Relaxed point defects in LuGaGe2 (P4/mmm)

Each is one defect in a periodic cell, named by the atoms that it adds and removes. Nearby atoms may have rearranged, and its site needn't be the most stable one. Unless it was free, the lattice is the bulk crystal's, which may come from another functional.

One Lu vacancy (Ga12Ge24Lu11), relaxed in r2SCAN:
47
Lattice="4.2791 -4.2791 -8.1841 -8.5582 4.2791 -4.0921 4.2791 8.5582 4.0921" pbc="T T T"
Ge -2.272 0.005 -10.337
Ge -4.275 2.019 -10.331
Ga 2.272 -2.279 -8.181
Lu 0 -0.037 -8.195
Ga -2.138 2.134 -8.178
Lu 0.004 4.296 -8.176
Ge 4.253 2.144 -6.153
Ge -0.008 6.544 -6.239
Ge -2.027 8.552 -6.237
Ge -2.14 0 -6.138
Ge 2.143 0.004 -6.148
Ge 0.012 2.14 -6.147
Ge -4.251 2.169 -6.143
Ge -2.148 4.272 -6.134
Ge 2.14 4.287 -6.131
Ga 2.14 -2.14 -4.092
Lu 0 0.003 -4.121
Lu 4.279 0.006 -4.105
Ga 2.138 2.142 -4.11
Ga -2.131 2.153 -4.105
Ga 6.535 2.251 -4.096
Lu -4.301 4.287 -4.086
Lu 0 4.279 -4.092
Lu 4.301 4.271 -4.098
Ga -2.138 6.416 -4.074
Ga 2.131 6.406 -4.08
Lu -4.279 8.552 -4.079
Lu 0 8.556 -4.063
Ge -2.14 4.271 -2.053
Ge -4.279 2.14 -2.046
Ge 4.279 2.14 -2.046
Ge 2.148 4.287 -2.05
Ge -4.253 6.414 -2.032
Ge -0.012 6.418 -2.037
Ge 4.251 6.389 -2.041
Ge -2.143 8.554 -2.036
Ge 2.027 0.007 -1.947
Ge 0.008 2.015 -1.945
Ga 2.024 2.028 0.004
Lu -0.004 4.263 -0.009
Ga -2.14 6.419 0
Ga 2.138 6.424 -0.006
Lu 0 8.595 0.011
Ga -2.272 10.837 -0.003
Ge 2.14 4.279 2.046
Ge 4.275 6.54 2.147
Ge 2.272 8.554 2.153

One Ga vacancy (Ga11Ge24Lu12), relaxed in r2SCAN:
47
Lattice="4.2791 -4.2791 -8.1841 -8.5582 4.2791 -4.0921 4.2791 8.5582 4.0921" pbc="T T T"
Ge -2.143 0.11 -10.24
Ge -4.124 2.123 -10.247
Ga 2.158 -2.149 -8.158
Lu 0.004 -0.012 -8.161
Ga 2.13 2.132 -8.184
Ga -2.145 2.136 -8.136
Lu -0.004 4.278 -8.147
Ge 4.325 2.12 -6.151
Ge 2.159 -0.054 -6.137
Ge 0 2.14 -6.138
Ge -4.325 2.16 -6.125
Ge -2.159 4.333 -6.139
Ge 2.146 4.309 -6.141
Ge 0.013 6.447 -6.127
Ga 2.154 -2.125 -4.093
Lu 0.004 0.001 -4.129
Lu 4.279 0 -4.092
Ga -2.13 2.147 -4.092
Ga 2.145 2.143 -4.14
Ga 6.404 2.125 -4.092
Lu -4.276 4.286 -4.094
Lu -0.004 4.291 -4.115
Lu 4.284 4.277 -4.126
Lu 8.546 4.272 -4.095
Ga -2.158 6.428 -4.118
Ga 2.14 6.419 -4.092
Lu -4.267 8.566 -4.089
Lu -0.005 8.561 -4.058
Ge -4.278 2.154 -2.052
Ge -4.405 6.415 -2.053
Ge 4.266 6.39 -2.057
Ge -6.405 8.417 -2.065
Ge 2.126 0.141 -2.027
Ge 0.126 2.143 -2.039
Ge 4.124 2.156 -2.029
Ge 2.143 4.169 -2.036
Ge -2.14 4.279 -2.046
Ge 6.419 4.279 -2.046
Ge -0.002 6.404 -2.04
Ge -2.159 8.54 -2.024
Ge 2.133 8.529 -2.043
Lu -0.003 4.272 0.002
Ga 2.148 6.394 0.026
Lu 0 8.558 0
Ga -2.148 10.723 -0.026
Ge 4.279 6.419 2.046
Ge 2.159 8.577 2.024

One Ge vacancy (Ga12Ge23Lu12), relaxed in r2SCAN:
47
Lattice="4.2791 -4.2791 -8.1841 -8.5582 4.2791 -4.0921 4.2791 8.5582 4.0921" pbc="T T T"
Ge 0.06 -2.145 -10.194
Ge -2.184 0.168 -10.232
Ge -2.187 4.131 -10.224
Lu 0 0 -8.184
Ga -2.21 2.15 -8.247
Ga 2.134 2.142 -8.15
Lu 0.017 4.279 -8.217
Ga 2.21 -2.15 -8.121
Ge -4.292 2.14 -6.194
Ge -0.06 2.145 -6.174
Ge -2.128 4.266 -6.151
Ge 2.184 -0.168 -6.136
Ge -2.147 0.025 -6.138
Ge 4.289 2.156 -6.135
Ge 2.14 4.279 -6.138
Ge -0.01 6.402 -6.141
Ga 2.204 -2.131 -4.158
Lu -0.014 0.027 -4.102
Lu 4.278 0.064 -4.08
Ga -2.14 2.14 -4.092
Ga 2.124 2.127 -4.137
Ga 6.419 2.14 -4.092
Lu -4.266 4.252 -4.082
Lu 0.001 4.258 -4.089
Lu 4.262 4.279 -4.059
Ga -2.156 6.414 -4.14
Ga 2.145 6.416 -4.126
Lu -0.001 8.499 -4.085
Ga -6.484 6.41 -4.026
Ge 6.466 4.428 -2.052
Ge -4.31 6.408 -2.054
Ge -2.131 8.593 -2.051
Ge -4.224 10.702 -2.076
Ge 2.14 0 -2.046
Ge 0.013 2.139 -1.99
Ge 4.224 2.136 -2.016
Ge 2.131 4.245 -2.041
Ge -2.132 4.254 -2.046
Ge 0 6.419 -2.046
Ge 4.31 6.43 -2.038
Lu 0.001 4.339 -0.007
Lu 4.279 4.279 0
Ga 2.156 6.423 0.047
Lu -0.001 8.579 -0.003
Ga -2.124 10.71 0.045
Lu -4.278 12.774 -0.012
Ge 2.128 8.572 2.059
